Relaxed structures: Pn-3m Cu2O(111) on I-42d MgGeP2(100)

2 cells of Cu2O(111) on 1 of MgGeP2(100), with [10-1] along [010]; the film is strained by +1.9% and −4.2% in the plane and +1.8% along its normal. The learned potential PET-MAD placed the film on the substrate, for up to three pairs of terminations. DFT then relaxed up to 6 Å on each side of the interface, with the rest of the substrate held and the rest of the film rigid, and the same atoms of each slab alone.

The interface (72 Cu, 14 Ge, 14 Mg, 36 O and 28 P atoms), relaxed in r2SCAN+rVV10:
164
Lattice="5.7457 0 0 0 10.5878 0 0 0 56" pbc="T T F"
P 0.768 8.489 7.072
P 5 6.987 7.276
Mg 2.767 7.796 8.488
Ge 2.406 3.184 8.762
Mg 0.284 10.153 8.833
Ge 5.506 5.594 8.954
P 4.334 3.839 9.88
P 1.694 1.324 10.027
P 1.367 6.554 10.276
P 4.221 9.187 10.276
Mg 0.039 2.579 11.559
Mg 2.969 5.184 11.632
Ge 0.014 7.936 11.585
Ge 2.885 10.585 11.581
P 1.436 9.264 12.854
P 4.136 1.323 13.027
P 4.483 6.617 13.027
P 1.436 3.97 13.2
Mg 0 0 14.464
Ge 2.873 2.647 14.464
Ge 0 5.294 14.464
Mg 2.873 7.941 14.464
P 4.309 3.97 15.727
P 1.61 1.323 15.9
P 1.263 6.617 15.9
P 4.309 9.264 16.073
Ge 2.873 0 17.337
Mg 0 2.647 17.337
Mg 2.873 5.294 17.337
Ge 0 7.941 17.337
P 1.436 9.264 18.6
P 4.136 1.323 18.773
P 4.483 6.617 18.773
P 1.436 3.97 18.946
Mg 0 0 20.209
Ge 2.873 2.647 20.209
Ge 0 5.294 20.209
Mg 2.873 7.941 20.209
P 4.309 3.97 21.473
P 1.61 1.323 21.646
P 1.263 6.617 21.646
P 4.316 9.316 21.804
Mg 5.621 2.434 23.024
Mg 2.716 5.166 23.053
Ge 0.002 8.016 23.104
Ge 2.82 10.55 23.08
P 4.32 6.643 24.308
P 1.396 9.393 24.48
P 3.968 1.3 24.732
P 1.374 3.622 24.664
Ge 5.432 5.039 25.557
Mg 0.843 1.119 25.915
Ge 3.346 3.312 25.997
Mg 3.101 8.049 26.054
P 4.344 10.415 26.324
P 1.064 6.294 26.89
O 0.865 2.07 27.698
O 3.663 7.639 27.945
Cu 5.615 7.743 28.076
Cu 3.536 0.37 28.236
Cu 2.321 3.094 28.297
Cu 5.245 3.081 28.463
Cu 0.673 0.439 28.604
Cu 3.616 5.871 28.567
Cu 2.235 8.538 28.717
Cu 0.945 5.46 28.829
O 3.757 4.053 29.076
O 0.578 9.262 29.149
O 3.511 0.405 30.121
O 0.726 5.57 30.685
Cu 4.957 1.244 30.846
Cu 2.1 1.255 30.88
Cu 3.623 3.929 30.908
Cu 3.529 9.329 30.907
Cu 0.624 9.219 30.961
Cu 0.696 3.813 31.116
Cu 2.18 6.592 31.105
Cu 5.005 6.575 31.102
O 0.648 2.067 31.619
O 3.599 7.632 31.609
O 3.54 3.852 32.757
O 0.669 9.155 32.796
Cu 0.668 2.142 33.441
Cu 3.54 2.14 33.441
Cu 2.106 4.791 33.44
Cu 4.979 4.788 33.439
Cu 0.667 7.434 33.441
Cu 3.541 7.436 33.441
Cu 2.106 10.082 33.439
Cu 4.979 10.085 33.44
O 3.542 0.423 34.097
O 0.669 5.717 34.097
O 0.669 2.094 35.279
O 3.542 7.388 35.279
Cu 0.667 0.376 35.934
Cu 3.541 0.377 35.935
Cu 2.106 3.023 35.933
Cu 4.979 3.026 35.933
Cu 0.668 5.671 35.935
Cu 3.54 5.67 35.934
Cu 2.106 8.32 35.933
Cu 4.979 8.317 35.933
O 3.542 3.952 36.59
O 0.669 9.246 36.59
O 3.542 0.329 37.772
O 0.669 5.623 37.772
Cu 2.106 1.262 38.426
Cu 4.979 1.259 38.426
Cu 0.667 3.905 38.428
Cu 3.541 3.906 38.428
Cu 2.106 6.552 38.426
Cu 4.979 6.555 38.426
Cu 0.668 9.2 38.428
Cu 3.54 9.199 38.428
O 0.669 2.188 39.083
O 3.542 7.482 39.083
O 3.542 3.858 40.266
O 0.669 9.152 40.266
Cu 0.668 2.142 40.921
Cu 3.54 2.14 40.921
Cu 2.106 4.791 40.919
Cu 4.979 4.788 40.919
Cu 0.667 7.434 40.921
Cu 3.541 7.436 40.921
Cu 2.106 10.082 40.919
Cu 4.979 10.085 40.919
O 3.542 0.423 41.576
O 0.669 5.717 41.576
O 0.669 2.094 42.759
O 3.542 7.388 42.759
Cu 0.667 0.376 43.414
Cu 3.541 0.377 43.414
Cu 2.106 3.023 43.412
Cu 4.979 3.026 43.413
Cu 0.668 5.671 43.414
Cu 3.54 5.67 43.414
Cu 2.106 8.32 43.413
Cu 4.979 8.317 43.412
O 3.542 3.952 44.07
O 0.669 9.246 44.07
O 3.535 0.295 45.223
O 0.662 5.589 45.223
Cu 2.088 1.296 45.745
Cu 4.961 6.59 45.745
Cu 4.984 1.253 45.795
Cu 2.111 6.547 45.795
Cu 3.562 3.661 45.899
Cu 0.667 3.878 45.885
Cu 0.689 8.955 45.899
Cu 3.54 9.172 45.885
O 0.655 2.166 46.503
O 3.528 7.46 46.503
O 3.582 3.356 47.733
O 0.709 8.649 47.733
Cu 0.859 1.027 48.016
Cu 3.731 6.321 48.016
Cu 3.519 1.578 48.25
Cu 0.646 6.872 48.25
Cu 5.046 4.33 48.293
Cu 2.153 4.403 48.254
Cu 2.174 9.624 48.293
Cu 5.026 9.697 48.254
O 0.714 5.217 48.974
O 3.587 10.511 48.974

The strained slab of Pn-3m Cu2O(111) alone (72 Cu and 36 O atoms), relaxed in r2SCAN+rVV10:
108
Lattice="5.7457 0 0 0 10.5878 0 0 0 34.56" pbc="T T F"
O 0.54 2.616 6.717
O 3.634 7.911 6.718
Cu 0.716 0.97 7.441
Cu 4.846 3.431 7.432
Cu 1.965 3.494 7.382
Cu 3.459 6.264 7.44
Cu 5.074 8.726 7.433
Cu 2.211 8.792 7.382
Cu 3.288 1.535 7.735
Cu 0.893 6.831 7.731
O 3.417 4.479 7.944
O 0.758 9.774 7.945
O 3.568 0.336 9.184
O 0.606 5.631 9.177
Cu 3.48 4.129 9.78
Cu 0.697 9.423 9.781
Cu 4.971 1.271 9.89
Cu 0.633 3.937 9.85
Cu 4.95 6.565 9.885
Cu 3.543 9.228 9.853
Cu 2.146 1.225 9.973
Cu 2.028 6.516 9.97
O 0.679 2.215 10.479
O 3.495 7.505 10.479
O 3.528 3.844 11.613
O 0.652 9.138 11.613
Cu 0.653 2.13 12.294
Cu 3.525 2.129 12.293
Cu 2.091 4.779 12.292
Cu 4.963 4.776 12.292
Cu 0.652 7.423 12.293
Cu 3.526 7.424 12.294
Cu 2.091 10.07 12.292
Cu 4.964 10.073 12.292
O 3.527 0.412 12.949
O 0.654 5.705 12.949
O 0.654 2.082 14.132
O 3.527 7.376 14.132
Cu 0.652 0.364 14.787
Cu 3.526 0.365 14.787
Cu 2.091 3.012 14.785
Cu 4.964 3.015 14.785
Cu 0.653 5.659 14.787
Cu 3.525 5.658 14.787
Cu 2.091 8.309 14.785
Cu 4.963 8.306 14.785
O 3.527 3.941 15.442
O 0.654 9.235 15.442
O 3.527 0.318 16.625
O 0.654 5.611 16.625
Cu 2.091 1.25 17.279
Cu 4.963 1.247 17.278
Cu 0.652 3.894 17.28
Cu 3.526 3.895 17.28
Cu 2.091 6.541 17.278
Cu 4.964 6.544 17.279
Cu 0.653 9.189 17.28
Cu 3.525 9.188 17.28
O 0.654 2.176 17.936
O 3.527 7.47 17.936
O 3.527 3.847 19.118
O 0.654 9.141 19.118
Cu 0.653 2.13 19.774
Cu 3.525 2.129 19.773
Cu 2.091 4.779 19.772
Cu 4.963 4.776 19.771
Cu 0.652 7.423 19.773
Cu 3.526 7.424 19.774
Cu 2.091 10.07 19.771
Cu 4.964 10.073 19.772
O 3.527 0.412 20.429
O 0.654 5.705 20.429
O 0.654 2.082 21.611
O 3.527 7.376 21.611
Cu 0.652 0.364 22.266
Cu 3.526 0.365 22.267
Cu 2.091 3.012 22.265
Cu 4.964 3.015 22.265
Cu 0.653 5.659 22.267
Cu 3.525 5.658 22.266
Cu 2.091 8.309 22.265
Cu 4.963 8.306 22.265
O 3.527 3.941 22.922
O 0.654 9.235 22.922
O 3.52 0.283 24.075
O 0.647 5.577 24.075
Cu 4.969 1.241 24.648
Cu 2.073 1.284 24.598
Cu 2.096 6.535 24.648
Cu 4.946 6.578 24.598
Cu 0.652 3.866 24.737
Cu 3.525 9.16 24.737
Cu 3.547 3.65 24.751
Cu 0.674 8.943 24.751
O 0.64 2.154 25.356
O 3.513 7.448 25.356
O 3.567 3.344 26.585
O 0.694 8.638 26.585
Cu 0.844 1.016 26.869
Cu 3.716 6.31 26.869
Cu 3.504 1.567 27.102
Cu 5.031 4.318 27.145
Cu 2.138 4.392 27.106
Cu 0.631 6.861 27.102
Cu 2.159 9.612 27.145
Cu 5.011 9.686 27.106
O 0.699 5.206 27.827
O 3.572 10.5 27.827

The interface (72 Cu, 14 Ge, 14 Mg, 36 O and 28 P atoms), relaxed in r2SCAN+rVV10:
164
Lattice="5.7457 0 0 0 10.5878 0 0 0 56" pbc="T T F"
P 3.9 5.692 7.006
P 2.239 4.255 7.187
Ge 3.332 2.536 8.443
Ge 0.035 5.057 8.499
Mg 3.176 7.465 8.635
Mg 5.265 0.74 8.856
P 1.728 1.377 9.799
P 1.16 6.672 9.806
P 4.499 3.845 9.997
P 4.306 9.283 10.016
Mg 2.848 5.29 11.306
Ge 0.003 7.956 11.341
Ge 2.838 10.586 11.318
Mg 0.169 2.516 11.47
P 1.436 9.264 12.608
P 4.136 1.323 12.781
P 4.483 6.617 12.781
P 1.436 3.97 12.955
Mg 0 0 14.218
Ge 2.873 2.647 14.218
Ge 0 5.294 14.218
Mg 2.873 7.941 14.218
P 4.309 3.97 15.481
P 1.61 1.323 15.654
P 1.263 6.617 15.654
P 4.309 9.264 15.827
Ge 2.873 0 17.091
Mg 0 2.647 17.091
Mg 2.873 5.294 17.091
Ge 0 7.941 17.091
P 1.436 9.264 18.354
P 4.136 1.323 18.527
P 4.483 6.617 18.527
P 1.436 3.97 18.7
Mg 0 0 19.963
Ge 2.873 2.647 19.963
Ge 0 5.294 19.963
Mg 2.873 7.941 19.963
P 4.309 3.97 21.227
P 1.61 1.323 21.4
P 1.263 6.617 21.4
P 4.33 9.239 21.587
Mg 5.603 2.507 22.769
Mg 2.871 5.321 22.824
Ge 2.883 10.549 22.837
Ge 0.024 7.95 22.894
P 1.347 3.874 24.183
P 1.429 9.346 24.205
P 4.431 6.673 24.294
P 4.064 1.253 24.354
Ge 5.669 5.109 25.501
Ge 2.428 2.381 25.637
Mg 0.325 0.556 25.75
Mg 3.049 8.144 25.805
P 4.028 3.773 26.708
P 1.414 6.389 26.721
O 3.808 8.876 27.509
Cu 2.654 5.071 27.984
Cu 5.251 9.735 28.272
Cu 4.468 2.552 28.413
Cu 2.402 9.687 28.398
Cu 4.082 7.327 28.551
Cu 0.963 7.085 28.68
Cu 1.195 1.87 28.766
O 1.628 3.628 28.928
O 0.938 0.035 29.011
Cu 0.063 4.619 28.994
O 4.207 5.615 29.216
O 3.966 1.979 30.153
O 1.051 7.284 30.551
Cu 0.989 0.141 30.897
Cu 3.924 0.333 30.916
Cu 2.527 2.931 30.856
Cu 5.343 2.861 31.022
Cu 3.991 5.552 31.012
Cu 2.485 8.272 31.06
Cu 5.34 8.251 31.07
Cu 1.069 5.56 31.226
O 3.913 9.243 31.643
O 1.077 3.765 31.681
O 1.03 0.227 32.769
O 3.896 5.515 32.841
Cu 2.465 1.154 33.474
Cu 5.338 1.157 33.474
Cu 1.027 3.801 33.476
Cu 3.899 3.8 33.476
Cu 5.338 6.448 33.474
Cu 2.465 6.451 33.474
Cu 1.026 9.094 33.476
Cu 3.9 9.095 33.476
O 3.901 2.083 34.131
O 1.028 7.377 34.131
O 1.028 3.754 35.314
O 3.901 9.047 35.314
Cu 1.026 2.036 35.969
Cu 3.9 2.037 35.969
Cu 2.465 4.683 35.967
Cu 5.338 4.686 35.968
Cu 1.027 7.331 35.969
Cu 3.899 7.33 35.969
Cu 2.465 9.98 35.968
Cu 5.338 9.977 35.967
O 1.028 0.318 36.624
O 3.901 5.612 36.624
O 3.901 1.989 37.807
O 1.028 7.283 37.807
Cu 1.027 0.272 38.462
Cu 3.899 0.271 38.462
Cu 2.465 2.921 38.461
Cu 5.338 2.918 38.461
Cu 1.026 5.565 38.462
Cu 3.9 5.566 38.462
Cu 2.465 8.212 38.461
Cu 5.338 8.215 38.461
O 1.028 3.848 39.118
O 3.901 9.141 39.118
O 1.028 0.224 40.3
O 3.901 5.518 40.3
Cu 2.465 1.154 40.954
Cu 5.338 1.157 40.954
Cu 1.027 3.801 40.956
Cu 3.899 3.8 40.955
Cu 5.338 6.448 40.954
Cu 2.465 6.451 40.954
Cu 1.026 9.094 40.955
Cu 3.9 9.095 40.956
O 3.901 2.083 41.611
O 1.028 7.377 41.611
O 1.028 3.754 42.793
O 3.901 9.047 42.793
Cu 1.026 2.036 43.449
Cu 3.9 2.037 43.449
Cu 2.465 4.683 43.447
Cu 5.338 4.686 43.447
Cu 1.027 7.331 43.449
Cu 3.899 7.33 43.449
Cu 2.465 9.98 43.447
Cu 5.338 9.977 43.447
O 1.028 0.318 44.104
O 3.901 5.612 44.104
O 3.894 1.955 45.257
O 1.021 7.248 45.257
Cu 5.343 2.912 45.83
Cu 2.447 2.956 45.78
Cu 2.47 8.206 45.83
Cu 5.32 8.25 45.78
Cu 1.048 0.027 45.933
Cu 3.899 0.244 45.919
Cu 3.921 5.321 45.933
Cu 1.026 5.538 45.919
O 1.014 3.826 46.538
O 3.887 9.12 46.538
O 3.941 5.015 47.767
O 1.068 10.309 47.767
Cu 1.218 2.687 48.051
Cu 4.091 7.981 48.051
Cu 2.533 0.696 48.328
Cu 5.385 0.769 48.288
Cu 3.878 3.238 48.284
Cu 5.406 5.99 48.328
Cu 2.512 6.063 48.288
Cu 1.006 8.532 48.284
O 3.946 1.583 49.009
O 1.073 6.877 49.009
